Relaxed structures from a DFT study of Y on Hf's site next to interstitial H in HfZrO4 (Pc); polar orthorhombic phase, Hf and Zr in alternate (001) planes

They can include metastable forms, forms that only their symmetry keeps from distorting, and reference structures, such as a clean host or a free molecule. Many lattices were held, and may come from another functional. Learned potentials proposed many of the starting structures, and made any amorphous part.

A supercell with the defect (1 H, 15 Hf, 64 O, 1 Y and 16 Zr atoms, charge -2), relaxed in r2SCAN:
97
Lattice="10.5309 0 -0.0159 -0.0154 5.0511 10.1562 5.2654 -10.1022 -0.008" pbc="T T T"
Hf 5.452 -8.916 -0.005
Hf 8.113 -6.206 0.012
Hf 5.46 -3.883 -0.005
Hf 10.714 -3.904 0.032
Hf 2.81 -1.185 0.002
O 4.067 -4.873 1.237
O 6.678 -0.224 1.221
O 4.066 0.184 1.231
O 9.327 0.179 1.231
O 6.705 -5.251 1.267
O 12.002 -5.24 1.264
O 9.357 -4.894 1.279
O 1.428 -0.19 1.265
O 11.219 -7.919 1.544
O 13.882 -7.245 1.731
O 5.973 -7.938 1.807
O 5.941 -2.913 1.844
O 11.227 -2.872 1.818
O 8.569 -2.167 1.822
O 3.319 -2.149 1.84
O 8.624 -7.229 1.853
Zr 7.698 1.173 2.43
Zr 5.092 -6.233 2.532
Zr 7.763 -3.893 2.544
Zr 5.109 -1.188 2.529
Zr 10.362 -1.178 2.504
Zr 2.485 1.179 2.534
Zr 13.01 -3.873 2.559
Zr 10.478 -6.388 2.667
O 12.027 -7.667 3.798
O 6.486 -5.262 3.82
O 11.673 -5.088 3.776
O 9.091 -4.89 3.828
O 3.907 -4.821 3.783
O 1.227 -0.2 3.809
O 6.539 -0.174 3.801
O 3.893 0.202 3.79
O 9.1 0.214 3.779
O 15.083 -7.32 4.275
O 9.784 -2.167 4.335
O 7.171 -2.873 4.385
O 12.445 -2.829 4.392
O 4.562 -2.162 4.384
O 1.91 2.164 4.38
O 9.745 -7.243 4.498
Hf 10.701 1.15 5.044
Y 13.258 -6.353 5.108
Hf 8.024 -6.219 5.081
Hf 5.406 -3.898 5.07
Hf 10.661 -3.849 5.07
Hf 8.057 -1.155 5.054
Hf 2.823 -1.139 5.068
Hf 5.559 1.185 5.117
H 7.569 1.495 5.593
O 6.641 -5.244 6.341
O 9.247 -4.827 6.329
O 11.949 -0.192 6.324
O 9.333 0.145 6.327
O 4.026 0.236 6.32
O 11.82 -5.205 6.359
O 14.575 -4.833 6.351
O 6.574 -0.357 6.361
O 5.909 -2.931 6.94
O 11.197 -2.865 6.88
O 8.564 -2.163 6.87
O 3.301 -2.148 6.884
O 0.652 2.159 6.886
O 5.878 2.146 6.964
O 3.252 2.932 6.959
O 8.578 2.948 7.188
Zr 10.321 -6.207 7.593
Zr 15.629 -6.222 7.631
Zr 12.995 -3.889 7.562
Zr 7.702 -3.845 7.602
Zr 5.07 -1.186 7.608
Zr 10.366 -1.181 7.611
Zr 2.455 1.187 7.61
Zr 7.71 1.158 7.551
O 11.768 -5.276 8.861
O 6.495 -5.234 8.909
O 9.101 -4.877 8.866
O 14.39 -4.839 8.888
O 6.49 -0.198 8.895
O 11.747 -0.193 8.89
O 3.844 0.19 8.881
O 9.126 0.206 8.89
O 12.439 -2.866 9.355
O 4.543 -2.182 9.449
O 9.768 -2.211 9.379
O 7.184 -2.857 9.469
O 1.914 2.174 9.46
O 7.177 2.155 9.49
O 4.544 2.87 9.479
O 9.867 2.893 9.548
Hf 10.686 -3.905 10.052
Hf 13.321 -1.178 10.123
Hf 8.083 3.844 10.11

A supercell with the defect (1 H, 15 Hf, 64 O, 1 Y and 16 Zr atoms, charge -2), relaxed in HSE06:
97
Lattice="10.5309 0 -0.0159 -0.0154 5.0511 10.1562 5.2654 -10.1022 -0.008" pbc="T T T"
Hf 5.45 -8.91 0.004
Hf 8.113 -6.21 0.022
Hf 5.463 -3.874 0.003
Hf 10.713 -3.898 0.042
Hf 2.81 -1.189 0.01
O 4.086 -4.889 1.241
O 6.694 -0.207 1.236
O 4.079 0.17 1.238
O 9.341 0.169 1.24
O 6.723 -5.236 1.276
O 12.021 -5.221 1.266
O 9.372 -4.907 1.284
O 1.442 -0.179 1.273
O 11.233 -7.903 1.544
O 13.891 -7.258 1.721
O 5.984 -7.921 1.793
O 8.635 -7.248 1.839
O 5.955 -2.894 1.831
O 11.238 -2.857 1.807
O 3.332 -2.168 1.824
O 8.582 -2.185 1.812
Zr 7.7 1.18 2.447
Zr 5.09 -6.235 2.541
Zr 5.103 -1.191 2.54
Zr 10.359 -1.181 2.515
Zr 2.479 1.182 2.544
Zr 7.762 -3.891 2.557
Zr 13.008 -3.87 2.57
Zr 10.475 -6.391 2.675
O 12.028 -7.661 3.802
O 6.472 -5.253 3.826
O 11.659 -5.081 3.777
O 9.077 -4.903 3.832
O 3.895 -4.832 3.784
O 1.207 -0.187 3.814
O 6.522 -0.166 3.81
O 3.866 0.179 3.787
O 9.085 0.197 3.781
O 15.066 -7.334 4.258
O 9.773 -2.18 4.323
O 7.161 -7.927 4.356
O 7.162 -2.865 4.37
O 12.436 -2.818 4.373
O 4.552 -2.175 4.369
O 9.731 -7.261 4.47
Y 13.258 -6.352 5.118
Hf 8.024 -6.226 5.09
Hf 5.403 -3.896 5.08
Hf 10.661 -3.845 5.08
Hf 8.052 -1.159 5.063
Hf 2.82 -1.145 5.08
Hf 5.56 1.191 5.127
Hf 10.697 1.158 5.053
H 7.577 1.482 5.587
O 6.652 -5.235 6.349
O 9.258 -4.838 6.336
O 11.959 -0.178 6.331
O 9.34 0.136 6.332
O 4.039 0.225 6.325
O 11.831 -5.191 6.369
O 14.583 -4.841 6.36
O 6.581 -0.35 6.376
O 5.922 -2.918 6.926
O 11.21 -2.845 6.866
O 3.315 -2.162 6.872
O 8.575 -2.179 6.859
O 0.666 2.176 6.873
O 5.897 2.174 6.942
O 3.27 2.916 6.944
O 8.601 2.929 7.165
Zr 10.322 -6.201 7.604
Zr 15.625 -6.225 7.641
Zr 12.993 -3.884 7.573
Zr 7.7 -3.843 7.61
Zr 5.072 -1.186 7.616
Zr 10.361 -1.182 7.62
Zr 2.453 1.191 7.618
Zr 7.708 1.162 7.552
O 11.752 -5.259 8.869
O 6.481 -5.22 8.913
O 9.09 -4.885 8.871
O 14.373 -4.854 8.892
O 6.472 -0.182 8.9
O 11.731 -0.18 8.892
O 3.828 0.178 8.88
O 9.108 0.192 8.891
O 12.431 -2.853 9.341
O 4.535 -2.194 9.433
O 9.762 -2.22 9.369
O 1.905 2.188 9.442
O 7.175 -2.844 9.452
O 7.169 2.171 9.468
O 4.536 2.861 9.461
O 9.857 2.884 9.535
Hf 10.685 -3.896 10.069
Hf 13.322 -1.181 10.13
Hf 8.081 3.84 10.125

A supercell with the defect (1 H, 15 Hf, 64 O, 1 Y and 16 Zr atoms, charge -2), relaxed in PBEsol:
97
Lattice="10.5309 0 -0.0159 -0.0154 5.0511 10.1562 5.2654 -10.1022 -0.008" pbc="T T T"
Hf 5.453 -8.916 -0.005
Hf 8.114 -6.205 0.013
Hf 5.462 -3.882 -0.006
Hf 10.713 -3.905 0.032
Hf 2.81 -1.186 0.001
O 4.066 -4.873 1.246
O 6.677 -0.223 1.227
O 4.066 0.182 1.239
O 9.327 0.178 1.239
O 6.705 -5.249 1.275
O 12.001 -5.239 1.271
O 9.358 -4.895 1.289
O 1.429 -0.189 1.273
O 11.224 -7.918 1.548
O 13.885 -7.249 1.731
O 5.977 -7.932 1.803
O 8.628 -7.233 1.849
O 5.947 -2.907 1.838
O 11.232 -2.868 1.815
O 3.324 -2.154 1.836
O 8.575 -2.172 1.818
Zr 7.693 1.172 2.431
Zr 5.086 -6.232 2.533
Zr 7.76 -3.892 2.544
Zr 5.105 -1.187 2.529
Zr 10.362 -1.176 2.505
Zr 2.482 1.179 2.534
Zr 13.008 -3.875 2.558
Zr 10.475 -6.39 2.671
O 12.027 -7.663 3.8
O 6.482 -5.259 3.824
O 11.674 -5.091 3.78
O 9.089 -4.889 3.832
O 3.901 -4.824 3.79
O 1.224 -0.198 3.814
O 6.537 -0.174 3.803
O 3.889 0.201 3.794
O 9.098 0.217 3.782
O 15.079 -7.316 4.269
O 9.783 -2.163 4.33
O 7.171 -2.873 4.378
O 12.443 -2.829 4.383
O 4.561 -2.161 4.377
O 1.908 2.165 4.372
O 9.742 -7.244 4.489
Hf 10.7 1.154 5.044
Y 13.259 -6.352 5.111
Hf 8.024 -6.219 5.081
Hf 5.406 -3.897 5.069
Hf 10.662 -3.848 5.07
Hf 8.058 -1.15 5.054
Hf 2.822 -1.139 5.068
Hf 5.561 1.185 5.116
H 7.578 1.482 5.577
O 6.641 -5.242 6.349
O 9.248 -4.828 6.336
O 11.947 -0.191 6.332
O 9.332 0.147 6.335
O 4.025 0.235 6.329
O 11.823 -5.203 6.366
O 14.574 -4.835 6.359
O 6.573 -0.356 6.37
O 5.912 -2.926 6.935
O 11.203 -2.86 6.877
O 3.304 -2.154 6.879
O 8.569 -2.166 6.868
O 0.661 2.165 6.881
O 5.888 2.155 6.953
O 3.26 2.926 6.953
O 8.587 2.936 7.171
Zr 7.706 1.153 7.55
Zr 10.318 -6.205 7.592
Zr 15.625 -6.221 7.629
Zr 12.992 -3.891 7.562
Zr 7.697 -3.845 7.601
Zr 5.063 -1.184 7.609
Zr 10.364 -1.181 7.611
Zr 2.452 1.186 7.61
O 11.766 -5.277 8.863
O 6.492 -5.235 8.913
O 9.098 -4.877 8.869
O 14.387 -4.841 8.892
O 6.487 -0.199 8.899
O 11.744 -0.194 8.893
O 3.842 0.19 8.886
O 9.123 0.205 8.894
O 12.439 -2.869 9.353
O 4.541 -2.182 9.443
O 9.77 -2.209 9.377
O 7.184 -2.858 9.462
O 1.914 2.171 9.455
O 7.176 2.155 9.477
O 4.544 2.871 9.469
O 9.866 2.893 9.538
Hf 10.686 -3.906 10.051
Hf 13.321 -1.179 10.124
Hf 8.085 3.843 10.112

A supercell with the defect (1 H, 15 Hf, 64 O, 1 Y and 16 Zr atoms, charge -2), relaxed in RPBE:
97
Lattice="10.5309 0 -0.0159 -0.0154 5.0511 10.1562 5.2654 -10.1022 -0.008" pbc="T T T"
Hf 8.114 -6.204 0.004
Hf 10.712 -3.907 0.023
O 4.045 -4.857 1.239
O 6.659 -0.241 1.211
O 4.049 0.198 1.227
O 9.312 0.188 1.224
O 6.686 -5.267 1.264
O 11.981 -5.259 1.267
O 9.341 -4.882 1.278
O 1.413 -0.203 1.26
O 11.208 -7.93 1.549
O 13.877 -7.239 1.745
O 5.965 -7.95 1.827
O 11.216 -2.883 1.837
O 8.558 -2.156 1.841
O 8.616 -7.216 1.878
O 5.929 -2.926 1.865
O 3.305 -2.135 1.862
Zr 7.69 1.166 2.412
Zr 5.086 -6.231 2.523
Zr 7.758 -3.898 2.531
Zr 5.104 -1.184 2.516
Zr 10.36 -1.174 2.493
Zr 2.485 1.175 2.521
Zr 13.008 -3.879 2.551
Zr 10.481 -6.386 2.66
O 12.037 -7.671 3.792
O 6.493 -5.273 3.809
O 11.688 -5.1 3.774
O 9.103 -4.875 3.817
O 3.908 -4.815 3.779
O 1.239 -0.213 3.798
O 6.549 -0.184 3.786
O 3.911 0.225 3.784
O 9.107 0.24 3.77
O 15.101 -7.292 4.297
O 9.806 -2.141 4.349
O 7.19 -2.893 4.398
O 12.463 -2.848 4.409
O 4.581 -2.141 4.395
O 1.932 2.143 4.396
O 9.769 -7.216 4.526
Hf 8.059 -1.151 5.042
Hf 10.701 1.151 5.034
Y 13.258 -6.36 5.101
Hf 8.024 -6.217 5.072
Hf 5.405 -3.898 5.059
Hf 10.662 -3.85 5.06
Hf 2.826 -1.135 5.057
Hf 5.562 1.184 5.111
H 7.567 1.504 5.591
O 6.627 -5.254 6.336
O 11.812 -5.224 6.349
O 9.234 -4.815 6.324
O 14.56 -4.829 6.341
O 11.934 -0.207 6.321
O 4.012 0.247 6.319
O 9.321 0.159 6.326
O 6.567 -0.365 6.351
O 11.186 -2.882 6.902
O 8.554 -2.151 6.887
O 3.29 -2.14 6.9
O 11.17 2.148 6.891
O 5.897 -2.941 6.959
O 5.866 2.126 6.992
O 3.238 2.941 6.98
O 8.559 2.959 7.201
Zr 12.992 -3.896 7.547
Zr 7.709 1.153 7.547
Zr 10.318 -6.209 7.579
Zr 15.624 -6.218 7.618
Zr 7.699 -3.847 7.591
Zr 5.064 -1.183 7.601
Zr 10.362 -1.179 7.6
Zr 2.45 1.182 7.6
O 11.779 -5.296 8.845
O 6.503 -5.251 8.897
O 9.108 -4.868 8.853
O 14.401 -4.823 8.876
O 6.504 -0.217 8.885
O 11.756 -0.21 8.881
O 3.855 0.205 8.875
O 9.138 0.22 8.882
O 12.46 -2.89 9.367
O 9.784 -2.193 9.388
O 7.204 -2.88 9.484
O 4.562 -2.16 9.463
O 1.933 2.147 9.479
O 7.197 2.127 9.511
O 4.564 2.89 9.495
O 9.886 2.91 9.556
Hf 10.687 -3.91 10.034
Hf 5.438 -3.867 10.141
Hf 13.32 -1.18 10.116
Hf 5.443 1.164 10.142
Hf 8.084 3.843 10.098
Hf 2.793 3.865 10.148
